Relaxed structures: Fe6AlGe

In Fe6AlGe, every Al atom was replaced by Zn, In or Tl. Each began in the structure of Fe6AlGe, and the atoms and the lattice relaxed within its symmetry.

Fe6AlGe (P4/mmm), spin-polarized, relaxed in PBEsol:
{"group": "P4/mmm", "cell": {"a": 3.589, "c": 7.212}, "sites": [["Al", "1c", 0.5, 0.5, 0], ["Fe", "1a", 0, 0, 0], ["Fe", "1b", 0, 0, 0.5], ["Fe", "4i", 0, 0.5, 0.2513], ["Ge", "1d", 0.5, 0.5, 0.5]]}

Fe6AlGe (P4/mmm), spin-polarized, relaxed in HSE06:
{"group": "P4/mmm", "cell": {"a": 3.632, "c": 7.788}, "sites": [["Al", "1c", 0.5, 0.5, 0], ["Fe", "1a", 0, 0, 0], ["Fe", "1b", 0, 0, 0.5], ["Fe", "4i", 0, 0.5, 0.2495], ["Ge", "1d", 0.5, 0.5, 0.5]]}

Fe6ZnGe (P4/mmm), spin-polarized, relaxed in HSE06 (doubtful: it relaxed to a cell whose proportions differ from the given one's by over 8%):
{"group": "P4/mmm", "cell": {"a": 3.624, "c": 7.864}, "sites": [["Fe", "1a", 0, 0, 0], ["Fe", "1b", 0, 0, 0.5], ["Fe", "4i", 0, 0.5, 0.2498], ["Ge", "1d", 0.5, 0.5, 0.5], ["Zn", "1c", 0.5, 0.5, 0]]}

Fe6InGe (P4/mmm), spin-polarized, relaxed in HSE06 (doubtful: it relaxed to a cell whose proportions differ from the given one's by over 8%):
{"group": "P4/mmm", "cell": {"a": 3.722, "c": 7.919}, "sites": [["Fe", "1a", 0, 0, 0], ["Fe", "1b", 0, 0, 0.5], ["Fe", "4i", 0, 0.5, 0.2602], ["Ge", "1d", 0.5, 0.5, 0.5], ["In", "1c", 0.5, 0.5, 0]]}

Fe6TlGe (P4/mmm), spin-polarized, relaxed in PBEsol:
{"group": "P4/mmm", "cell": {"a": 3.745, "c": 7.165}, "sites": [["Fe", "1a", 0, 0, 0], ["Fe", "1b", 0, 0, 0.5], ["Fe", "4i", 0, 0.5, 0.2672], ["Ge", "1d", 0.5, 0.5, 0.5], ["Tl", "1c", 0.5, 0.5, 0]]}

Fe6TlGe (P4/mmm), spin-polarized, relaxed in HSE06 (doubtful: it relaxed to a cell whose proportions differ from the given one's by over 8%):
{"group": "P4/mmm", "cell": {"a": 3.778, "c": 7.859}, "sites": [["Fe", "1a", 0, 0, 0], ["Fe", "1b", 0, 0, 0.5], ["Fe", "4i", 0, 0.5, 0.2645], ["Ge", "1d", 0.5, 0.5, 0.5], ["Tl", "1c", 0.5, 0.5, 0]]}

Fe6InGe (P4/mmm), held on the lattice of Fe6AlGe, spin-polarized, relaxed in r2SCAN:
{"group": "P4/mmm", "cell": {"a": 3.649, "c": 7.301}, "sites": [["Fe", "1a", 0, 0, 0], ["Fe", "1b", 0, 0, 0.5], ["Fe", "4i", 0, 0.5, 0.2615], ["Ge", "1d", 0.5, 0.5, 0.5], ["In", "1c", 0.5, 0.5, 0]]}

Fe6InGe (P4/mmm), held on the lattice of Fe6AlGe, spin-polarized, relaxed in PBEsol:
{"group": "P4/mmm", "cell": {"a": 3.589, "c": 7.212}, "sites": [["Fe", "1a", 0, 0, 0], ["Fe", "1b", 0, 0, 0.5], ["Fe", "4i", 0, 0.5, 0.2617], ["Ge", "1d", 0.5, 0.5, 0.5], ["In", "1c", 0.5, 0.5, 0]]}

Fe6InGe (P4/mmm), held on the lattice of Fe6AlGe, spin-polarized, relaxed in HSE06:
{"group": "P4/mmm", "cell": {"a": 3.632, "c": 7.79}, "sites": [["Fe", "1a", 0, 0, 0], ["Fe", "1b", 0, 0, 0.5], ["Fe", "4i", 0, 0.5, 0.2599], ["Ge", "1d", 0.5, 0.5, 0.5], ["In", "1c", 0.5, 0.5, 0]]}
